Relaxed structures: P63/mmc Mg(0001) on Fm-3m TbAs(100)

18 cells of Mg(0001) on 9 of TbAs(100), with [11-20] along [01-3]; the film is strained by +2.3% and −3.0% in the plane and +0.2% along its normal. The learned potential PET-MAD placed the film on the substrate, for up to three pairs of terminations. DFT then relaxed up to 6 Å on each side of the interface, with the rest of the substrate held and the rest of the film rigid, and the same atoms of each slab alone.

The interface (As36Mg90Tb36), relaxed in r2SCAN+rVV10:
162
Lattice="4.1182 8.2364 0 -16.4728 4.1182 0 0 0 35.84" pbc="T T F"
As -0.001 0.005 6.942
As -12.355 4.123 6.942
As -8.237 4.123 6.942
As -4.119 4.123 6.942
As -0.001 4.123 6.942
As -12.355 8.241 6.942
As -8.237 8.241 6.942
As -4.119 8.241 6.942
As -0.001 8.241 6.942
Tb -6.18 2.065 7.082
Tb -2.062 2.065 7.082
Tb -14.417 6.183 7.082
Tb -10.298 6.183 7.082
Tb -6.18 6.183 7.082
Tb -2.062 6.183 7.082
Tb 2.056 6.183 7.082
Tb -10.298 10.301 7.082
Tb -6.18 10.301 7.082
Tb 0 0.003 9.875
As -6.18 2.062 9.904
As -2.062 2.062 9.904
Tb -12.355 4.122 9.875
Tb -8.237 4.122 9.875
Tb -4.119 4.122 9.875
Tb 0 4.122 9.875
As -14.416 6.18 9.904
As -10.298 6.181 9.904
As -6.18 6.181 9.904
As -2.062 6.181 9.904
As 2.056 6.181 9.904
Tb -12.355 8.24 9.875
Tb -8.237 8.24 9.875
Tb -4.119 8.24 9.875
Tb 0 8.24 9.875
As -10.298 10.299 9.904
As -6.18 10.299 9.904
Tb -6.175 2.072 12.777
Tb -2.057 2.066 12.792
As -12.359 4.113 12.761
As -8.237 4.116 12.785
As -4.11 4.125 12.797
As -0.004 4.123 12.784
Tb -14.419 6.179 12.791
Tb -10.3 6.179 12.767
Tb -6.173 6.181 12.774
Tb -2.058 6.18 12.791
Tb 2.051 6.173 12.79
As -12.365 8.239 12.791
As -8.237 8.246 12.778
As -4.116 8.243 12.755
As 0.004 8.235 12.763
As 4.112 8.236 12.759
Tb -10.299 10.288 12.783
Tb -6.178 10.3 12.791
Tb -4.109 8.266 15.535
Tb -0.006 8.275 15.539
Tb -12.354 12.312 15.533
Tb -12.373 4.11 15.551
Tb -8.239 4.145 15.613
Tb -4.101 4.125 15.625
Tb -0.005 4.117 15.583
As -10.31 6.178 15.643
Tb -12.376 8.223 15.615
Tb -8.229 8.218 15.596
As -6.171 2.063 15.728
As -6.16 6.186 15.682
As -2.04 2.057 15.85
As -14.439 6.167 15.847
As -10.304 10.29 15.787
As -2.046 6.195 15.943
As 2.039 6.176 15.894
As -6.182 10.303 15.872
Mg -9.886 6.169 18.259
Mg -6.734 6.36 18.294
Mg -2.154 9.375 18.278
Mg -10.35 11.431 18.316
Mg -3.07 1.384 18.407
Mg 0.168 1.677 18.352
Mg -1.772 4.115 18.447
Mg -13.062 5.958 18.361
Mg -3.569 6.595 18.415
Mg 2.935 7.113 18.446
Mg -5.419 9.153 18.437
Mg 1.653 4.365 18.471
Mg -0.311 6.794 18.469
Mg -11.243 3.407 18.556
Mg -4.943 3.854 18.8
Mg -11.665 8.658 18.803
Mg -8.551 8.863 18.814
Mg -8.079 3.635 18.866
Mg -14.661 5.082 21.018
Mg -3.667 8.523 21.049
Mg -1.398 0.737 21.056
Mg -0.021 3.494 21.054
Mg -11.431 5.324 21.057
Mg -8.264 5.573 21.127
Mg -5.087 5.773 21.109
Mg -1.876 5.987 21.051
Mg 1.378 6.222 21.059
Mg -0.502 8.743 21.054
Mg -11.9 10.584 21.109
Mg -8.752 10.82 21.111
Mg -9.687 2.768 21.168
Mg -6.415 2.987 21.227
Mg -3.18 3.229 21.155
Mg -13.332 7.807 21.168
Mg -10.086 8.025 21.247
Mg -6.836 8.258 21.171
Mg -3.05 1.407 23.708
Mg 0.153 1.636 23.708
Mg -11.287 3.466 23.708
Mg -8.084 3.695 23.708
Mg -4.881 3.924 23.708
Mg -1.677 4.153 23.708
Mg 1.525 4.382 23.708
Mg -13.117 5.983 23.708
Mg -9.914 6.212 23.708
Mg -6.711 6.441 23.708
Mg -3.508 6.67 23.708
Mg -0.305 6.898 23.708
Mg 2.898 7.127 23.708
Mg -11.744 8.729 23.708
Mg -8.541 8.957 23.708
Mg -5.338 9.186 23.708
Mg -2.135 9.415 23.708
Mg -10.371 11.474 23.708
Mg -1.395 0.714 26.306
Mg -9.631 2.773 26.306
Mg -6.428 3.001 26.306
Mg -3.225 3.23 26.306
Mg -0.022 3.459 26.306
Mg -14.665 5.06 26.306
Mg -11.462 5.289 26.306
Mg -8.259 5.518 26.306
Mg -5.056 5.747 26.306
Mg -1.852 5.976 26.306
Mg 1.35 6.204 26.306
Mg -13.292 7.806 26.306
Mg -10.089 8.035 26.306
Mg -6.886 8.264 26.306
Mg -3.683 8.492 26.306
Mg -0.48 8.721 26.306
Mg -11.919 10.551 26.306
Mg -8.716 10.78 26.306
Mg -3.052 1.405 28.925
Mg 0.151 1.633 28.925
Mg -11.288 3.464 28.925
Mg -8.085 3.693 28.925
Mg -4.882 3.921 28.925
Mg -1.679 4.15 28.925
Mg 1.524 4.379 28.925
Mg -13.119 5.98 28.925
Mg -9.916 6.209 28.925
Mg -6.713 6.438 28.925
Mg -3.51 6.667 28.925
Mg -0.306 6.896 28.925
Mg 2.897 7.124 28.925
Mg -11.746 8.726 28.925
Mg -8.543 8.955 28.925
Mg -5.34 9.184 28.925
Mg -2.137 9.412 28.925
Mg -10.373 11.471 28.925

The strained slab of P63/mmc Mg(0001) alone (Mg90), relaxed in r2SCAN+rVV10:
90
Lattice="4.1182 8.2364 0 -16.4728 4.1182 0 0 0 24" pbc="T T F"
Mg -3.05 1.387 6.784
Mg 0.154 1.618 6.785
Mg -11.288 3.45 6.787
Mg -8.088 3.678 6.787
Mg -4.886 3.898 6.785
Mg -1.681 4.135 6.787
Mg 1.526 4.361 6.787
Mg -13.119 5.969 6.783
Mg -9.917 6.197 6.785
Mg -6.712 6.422 6.784
Mg -3.509 6.652 6.785
Mg -0.307 6.879 6.784
Mg 2.898 7.109 6.784
Mg -11.744 8.711 6.788
Mg -8.541 8.941 6.787
Mg -5.339 9.167 6.785
Mg -2.136 9.402 6.785
Mg -10.371 11.456 6.788
Mg -1.398 0.741 9.405
Mg -9.635 2.798 9.405
Mg -6.436 3.029 9.411
Mg -3.226 3.255 9.405
Mg -0.023 3.484 9.405
Mg -14.667 5.084 9.405
Mg -11.466 5.313 9.404
Mg -8.261 5.544 9.402
Mg -5.057 5.772 9.406
Mg -1.854 6 9.406
Mg 1.348 6.229 9.401
Mg -13.294 7.832 9.407
Mg -10.089 8.058 9.404
Mg -6.886 8.286 9.403
Mg -3.684 8.514 9.402
Mg -0.482 8.745 9.405
Mg -11.923 10.579 9.405
Mg -8.716 10.803 9.406
Mg -3.049 1.401 11.999
Mg 0.154 1.63 11.999
Mg -11.286 3.46 11.999
Mg -8.083 3.689 11.999
Mg -4.88 3.917 11.999
Mg -1.677 4.146 11.999
Mg 1.526 4.375 11.999
Mg -13.116 5.977 11.999
Mg -9.913 6.205 11.999
Mg -6.71 6.434 11.999
Mg -3.507 6.663 11.999
Mg -0.304 6.892 11.999
Mg 2.899 7.12 11.999
Mg -11.743 8.722 11.999
Mg -8.54 8.951 11.999
Mg -5.337 9.18 11.999
Mg -2.134 9.408 11.999
Mg -10.371 11.467 11.999
Mg -1.394 0.707 14.597
Mg -9.63 2.766 14.597
Mg -6.427 2.995 14.597
Mg -3.224 3.224 14.597
Mg -0.021 3.452 14.597
Mg -14.664 5.054 14.597
Mg -11.461 5.283 14.597
Mg -8.258 5.511 14.597
Mg -5.055 5.74 14.597
Mg -1.852 5.969 14.597
Mg 1.351 6.198 14.597
Mg -13.291 7.799 14.597
Mg -10.088 8.028 14.597
Mg -6.885 8.257 14.597
Mg -3.682 8.486 14.597
Mg -0.479 8.714 14.597
Mg -11.918 10.545 14.597
Mg -8.715 10.774 14.597
Mg -3.051 1.398 17.217
Mg 0.152 1.627 17.217
Mg -11.288 3.457 17.217
Mg -8.085 3.686 17.217
Mg -4.881 3.915 17.217
Mg -1.678 4.144 17.217
Mg 1.525 4.372 17.217
Mg -13.118 5.974 17.217
Mg -9.915 6.203 17.217
Mg -6.712 6.431 17.217
Mg -3.509 6.66 17.217
Mg -0.306 6.889 17.217
Mg 2.897 7.118 17.217
Mg -11.745 8.719 17.217
Mg -8.542 8.948 17.217
Mg -5.339 9.177 17.217
Mg -2.136 9.406 17.217
Mg -10.372 11.465 17.217
